Relaxed point defects in In2As6Ba6Te3Sr3 (Aem2)

Each is one defect in a periodic cell, named by the atoms that it adds and removes. Nearby atoms may have rearranged, and its site needn't be the most stable one. Unless it was free, the lattice is the bulk crystal's, which may come from another functional.

One Te vacancy (As24Ba24In8Sr12Te11, net moment 1 μB), relaxed in r2SCAN+rVV10:
79
Lattice="0 -10.1568 3.4307 0 -10.1568 17.1534 -20.2235 -10.1568 -3.4307" pbc="T T T"
Ba -18.629 -11.665 -2.149
Ba -15.133 -8.737 -1.328
In -16.789 -13.478 -0.014
In -3.439 -3.321 -0.019
As -18.486 -18.501 1.394
Sr -11.98 -15.254 1.381
As -18.479 -11.969 1.399
As -4.931 -5.083 1.414
As -15.313 -15.237 1.451
Sr -8.353 -11.886 1.917
Te -8.549 -8.431 1.902
Te -11.728 -11.942 1.956
Sr -11.875 -8.589 1.952
Ba -15.139 -11.585 2.104
Ba -5.116 -8.734 2.088
Ba -18.842 -15.235 2.175
Ba -1.368 -5.079 2.174
Ba -18.624 -18.805 4.712
Ba -14.743 -15.238 4.67
Ba -1.603 -8.657 4.711
As -1.744 -11.979 4.829
Sr -8.26 -15.238 4.997
Te -8.541 -11.889 5.328
As -15.082 -18.485 5.372
As -18.179 -15.235 5.364
Sr -11.868 -11.752 5.398
Sr -8.341 -8.434 5.355
As -5.072 -8.339 5.365
As -1.963 -5.077 5.399
Ba -5.112 -11.576 5.524
In -16.754 -16.992 6.829
In -3.424 -6.835 6.848
Ba -18.622 -21.825 8.148
Ba -5.324 -15.232 8.076
Ba -1.599 -11.657 8.143
As -18.458 -18.496 8.246
As -15.242 -15.238 8.244
As -1.727 -8.336 8.261
Te -8.67 -15.231 8.447
Sr -11.918 -15.215 8.539
As -15.081 -22.147 8.803
Te -11.708 -18.582 8.762
As -5.069 -11.971 8.799
Sr -8.343 -11.868 8.788
Ba -15.122 -18.895 8.967
Ba -5.104 -8.732 8.955
In -16.752 -23.638 10.264
In -3.423 -13.477 10.281
Ba -18.627 -18.81 11.575
Ba -1.595 -8.658 11.574
As -18.464 -22.14 11.675
As -4.915 -15.235 11.711
As -1.726 -11.978 11.694
Sr -8.293 -15.232 11.846
Te -11.578 -15.228 11.881
Te -11.709 -21.999 12.202
Sr -11.87 -18.597 12.221
Te -8.515 -18.606 12.192
As -15.137 -18.486 12.233
Ba -18.851 -25.394 12.449
Ba -15.12 -21.722 12.399
Ba -5.107 -11.578 12.383
Ba -1.343 -15.234 12.464
Ba -14.924 -25.39 14.909
Ba -5.357 -15.237 14.936
Ba -1.599 -11.66 15.007
Te -8.708 -15.238 15.412
Sr -11.876 -22.014 15.643
Te -8.521 -22.012 15.631
Sr -8.356 -18.594 15.64
As -18.246 -25.39 15.676
As -15.138 -22.133 15.666
Te -11.728 -18.573 15.679
As -5.079 -18.496 15.658
As -1.975 -15.232 15.682
In -16.79 -27.149 17.139
In -3.432 -16.994 17.131
As -1.74 -18.496 18.55
As -5.084 -22.129 19.088
